Relaxed structures: Cmc21 MoP2(010) on P2/c ScTaO4(010)

5 cells of MoP2(010) on 3 of ScTaO4(010), with [001] along [100]; the film is strained by −2.0% and −4.6% in the plane and +1.6% along its normal. The learned potential PET-MAD placed the film on the substrate, for up to three pairs of terminations. DFT then relaxed up to 6 Å on each side of the interface, with the rest of the substrate held and the rest of the film rigid, and the same atoms of each slab alone.

The interface (30 Mo, 96 O, 60 P, 24 Sc and 24 Ta atoms), relaxed in r2SCAN+rVV10:
234
Lattice="4.8034 0 0 0.3896 15.3203 0 0 0 53.76" pbc="T T F"
O 3.561 0.28 6.929
O 1.292 2.287 6.928
O 3.691 5.387 6.929
O 1.422 7.393 6.928
O 3.821 10.493 6.929
O 1.552 12.5 6.928
Sc 4.893 3.837 7.538
Sc 5.023 8.944 7.538
Sc 5.153 14.051 7.538
Ta 2.425 1.281 8.016
Ta 2.554 6.388 8.016
Ta 2.684 11.495 8.016
O 3.543 2.829 8.549
O 3.673 7.936 8.549
O 3.803 13.043 8.549
O 1.44 4.843 8.553
O 1.57 9.949 8.553
O 1.7 15.056 8.553
O 3.469 0.292 9.702
O 1.389 2.269 9.7
O 3.599 5.398 9.702
O 1.519 7.376 9.7
O 3.729 10.505 9.702
O 1.649 12.482 9.7
Ta 2.499 3.832 10.161
Ta 2.629 8.938 10.161
Ta 2.759 14.045 10.161
Sc 0.033 1.276 10.92
Sc 0.163 6.382 10.92
Sc 0.293 11.489 10.92
O 3.742 3.024 11.317
O 1.253 4.637 11.318
O 3.872 8.131 11.317
O 1.383 9.744 11.318
O 4.002 13.238 11.317
O 1.513 14.85 11.318
O 3.681 0.482 12.594
O 1.187 2.072 12.594
O 3.811 5.589 12.594
O 1.317 7.178 12.594
O 3.941 10.695 12.594
O 1.447 12.285 12.594
Sc 0.097 3.83 12.95
Sc 0.227 8.937 12.95
Sc 0.357 14.044 12.95
Ta 2.434 1.277 13.774
Ta 2.564 6.383 13.774
Ta 2.694 11.49 13.774
O 3.522 2.881 14.183
O 1.476 4.779 14.183
O 3.652 7.988 14.183
O 1.605 9.886 14.183
O 3.782 13.095 14.183
O 1.735 14.993 14.183
O 3.458 0.328 15.38
O 1.411 2.226 15.38
O 3.587 5.434 15.38
O 1.541 7.333 15.38
O 3.717 10.541 15.38
O 1.67 12.439 15.38
Ta 2.499 3.83 15.789
Ta 2.629 8.937 15.789
Ta 2.759 14.044 15.789
Sc 0.032 1.277 16.613
Sc 0.162 6.383 16.613
Sc 0.292 11.49 16.613
O 3.746 3.035 16.969
O 1.252 4.625 16.969
O 3.876 8.142 16.969
O 1.382 9.732 16.969
O 4.006 13.249 16.969
O 1.512 14.838 16.969
O 3.681 0.482 18.27
O 1.187 2.072 18.27
O 3.811 5.589 18.27
O 1.317 7.178 18.27
O 3.941 10.695 18.27
O 1.447 12.285 18.27
Sc 0.097 3.83 18.625
Sc 0.227 8.937 18.625
Sc 0.357 14.044 18.625
Ta 2.434 1.277 19.45
Ta 2.564 6.383 19.45
Ta 2.694 11.49 19.45
O 3.522 2.881 19.858
O 1.476 4.779 19.858
O 3.652 7.988 19.858
O 1.605 9.886 19.858
O 3.782 13.095 19.858
O 1.735 14.993 19.858
O 3.458 0.328 21.055
O 1.411 2.226 21.055
O 3.587 5.434 21.055
O 1.541 7.333 21.055
O 3.717 10.541 21.055
O 1.67 12.439 21.055
Ta 2.499 3.83 21.464
Ta 2.629 8.937 21.464
Ta 2.759 14.044 21.464
Sc 0.032 1.277 22.288
Sc 0.162 6.383 22.288
Sc 0.292 11.49 22.288
O 3.746 3.035 22.644
O 1.252 4.625 22.644
O 3.876 8.142 22.644
O 1.382 9.732 22.644
O 4.006 13.249 22.644
O 1.512 14.838 22.644
O 3.678 0.48 23.924
O 1.186 2.085 23.925
O 3.808 5.588 23.947
O 1.321 7.181 23.947
O 3.942 10.685 23.928
O 1.45 12.287 23.927
Sc 4.897 3.833 24.313
Sc 0.229 8.934 24.314
Sc 5.158 14.043 24.302
Ta 2.43 1.282 25.086
Ta 2.562 6.382 25.117
Ta 2.693 11.481 25.089
O 3.515 2.867 25.527
O 1.471 4.797 25.529
O 3.663 7.965 25.542
O 1.619 9.893 25.516
O 3.783 13.071 25.51
O 1.736 15.014 25.497
O 3.504 0.293 26.688
O 1.351 2.249 26.71
O 3.617 5.396 26.743
O 1.509 7.369 26.745
O 3.775 10.518 26.713
O 1.62 12.473 26.695
Ta 2.487 3.815 27.194
Ta 2.647 8.946 27.196
Ta 2.758 14.043 27.154
Sc 4.815 1.258 27.808
Sc 4.956 6.391 27.829
Sc 5.091 11.529 27.817
O 3.57 2.808 28.326
O 1.36 4.783 28.308
O 3.752 7.984 28.338
O 1.548 9.968 28.298
O 3.857 13.089 28.297
O 1.65 15.021 28.27
P 0.175 0.275 30.727
P 0.393 6.368 30.742
P 0.454 9.5 30.737
P 0.603 12.431 30.721
P 0.338 3.365 30.754
Mo 1.61 1.775 32.109
Mo 1.724 4.829 32.122
Mo 1.764 7.912 32.103
Mo 1.929 14.016 32.073
Mo 1.886 10.944 32.157
P 3.821 12.476 32.24
P 3.469 0.23 32.273
P 3.587 3.271 32.272
P 3.638 6.377 32.259
P 3.742 9.394 32.29
P 1.098 0.222 33.921
P 1.185 3.29 33.939
P 1.262 6.343 33.934
P 1.425 12.487 33.932
P 1.34 9.415 33.954
Mo 4.382 14.018 34.142
Mo 4.061 1.766 34.164
Mo 4.15 4.83 34.151
Mo 4.227 7.89 34.165
Mo 4.311 10.961 34.161
P 2.597 0.25 35.431
P 2.684 3.324 35.442
P 2.76 6.381 35.44
P 2.845 9.451 35.447
P 2.922 12.517 35.438
P 0.225 1.774 36.474
P 0.303 4.838 36.474
P 0.381 7.902 36.474
P 0.459 10.966 36.474
P 0.537 14.03 36.474
Mo 1.624 0.241 37.731
Mo 1.702 3.306 37.731
Mo 1.78 6.37 37.731
Mo 1.858 9.434 37.731
Mo 1.936 12.498 37.731
P 3.524 1.77 37.982
P 3.602 4.834 37.982
P 3.68 7.898 37.982
P 3.758 10.962 37.982
P 3.836 14.026 37.982
P 1.124 1.769 39.583
P 1.202 4.833 39.583
P 1.28 7.897 39.583
P 1.358 10.962 39.583
P 1.436 14.026 39.583
Mo 4.027 0.24 39.835
Mo 4.104 3.304 39.835
Mo 4.182 6.368 39.835
Mo 4.26 9.432 39.835
Mo 4.338 12.496 39.835
P 2.627 1.775 41.091
P 2.705 4.839 41.091
P 2.783 7.903 41.091
P 2.861 10.968 41.091
P 2.939 14.032 41.091
P 0.207 0.252 42.127
P 0.285 3.316 42.127
P 0.363 6.38 42.127
P 0.441 9.444 42.127
P 0.519 12.508 42.127
Mo 1.661 1.763 43.393
Mo 1.739 4.827 43.393
Mo 1.817 7.891 43.393
Mo 1.895 10.955 43.393
Mo 1.973 14.019 43.393
P 3.502 0.22 43.623
P 3.58 3.284 43.623
P 3.658 6.348 43.623
P 3.736 9.412 43.623
P 3.813 12.476 43.623
P 1.108 0.208 45.352
Mo 4.053 1.762 45.402
P 1.186 3.272 45.352
Mo 4.131 4.826 45.402
P 1.264 6.336 45.352
Mo 4.209 7.89 45.402
P 1.342 9.4 45.352
Mo 4.287 10.954 45.402
P 1.42 12.464 45.352
Mo 4.365 14.018 45.402
P 2.676 0.248 46.852
P 2.754 3.312 46.852
P 2.832 6.376 46.852
P 2.91 9.441 46.852
P 2.988 12.505 46.852

The strained slab of Cmc21 MoP2(010) alone (30 Mo and 60 P atoms), relaxed in r2SCAN+rVV10:
90
Lattice="4.8034 0 0 0.3896 15.3203 0 0 0 30.24" pbc="T T F"
P 0.196 0.27 7.058
P 0.274 3.334 7.058
P 0.352 6.398 7.058
P 0.43 9.463 7.058
P 0.508 12.527 7.058
Mo 1.585 1.775 8.451
Mo 1.663 4.84 8.451
Mo 1.74 7.904 8.451
Mo 1.818 10.968 8.451
Mo 1.896 14.032 8.451
P 3.461 0.231 8.604
P 3.539 3.295 8.604
P 3.617 6.359 8.604
P 3.695 9.423 8.604
P 3.773 12.487 8.604
P 1.071 0.232 10.276
P 1.149 3.296 10.276
P 1.227 6.36 10.276
P 1.305 9.424 10.276
P 1.383 12.488 10.276
Mo 4.037 1.774 10.494
Mo 4.114 4.838 10.494
Mo 4.192 7.902 10.494
Mo 4.27 10.966 10.494
Mo 4.348 14.03 10.494
P 2.572 0.266 11.778
P 2.65 3.33 11.778
P 2.728 6.394 11.778
P 2.806 9.458 11.778
P 2.884 12.522 11.778
P 0.19 1.784 12.812
P 0.268 4.848 12.812
P 0.346 7.912 12.812
P 0.424 10.977 12.812
P 0.502 14.041 12.812
Mo 1.589 0.252 14.069
Mo 1.667 3.316 14.069
Mo 1.745 6.38 14.069
Mo 1.823 9.444 14.069
Mo 1.901 12.508 14.069
P 3.489 1.781 14.32
P 3.567 4.845 14.32
P 3.645 7.909 14.32
P 3.723 10.973 14.32
P 3.801 14.037 14.32
P 1.089 1.78 15.921
P 1.167 4.844 15.921
P 1.245 7.908 15.921
P 1.323 10.972 15.921
P 1.401 14.036 15.921
Mo 3.991 0.25 16.173
Mo 4.069 3.314 16.173
Mo 4.147 6.378 16.173
Mo 4.225 9.442 16.173
Mo 4.303 12.507 16.173
P 2.592 1.786 17.429
P 2.67 4.85 17.429
P 2.748 7.914 17.429
P 2.826 10.978 17.429
P 2.904 14.042 17.429
P 0.172 0.262 18.465
P 0.25 3.326 18.465
P 0.328 6.39 18.465
P 0.406 9.454 18.465
P 0.484 12.518 18.465
Mo 1.626 1.773 19.731
Mo 1.704 4.837 19.731
Mo 1.782 7.901 19.731
Mo 1.86 10.965 19.731
Mo 1.938 14.03 19.731
P 3.467 0.23 19.961
P 3.545 3.294 19.961
P 3.623 6.358 19.961
P 3.701 9.422 19.961
P 3.779 12.486 19.961
P 1.073 0.218 21.69
Mo 4.018 1.772 21.74
P 1.151 3.282 21.69
Mo 4.096 4.836 21.74
P 1.229 6.346 21.69
Mo 4.174 7.9 21.74
P 1.307 9.41 21.69
Mo 4.252 10.964 21.74
P 1.385 12.474 21.69
Mo 4.33 14.028 21.74
P 2.641 0.259 23.19
P 2.719 3.323 23.19
P 2.797 6.387 23.19
P 2.875 9.451 23.19
P 2.953 12.515 23.19
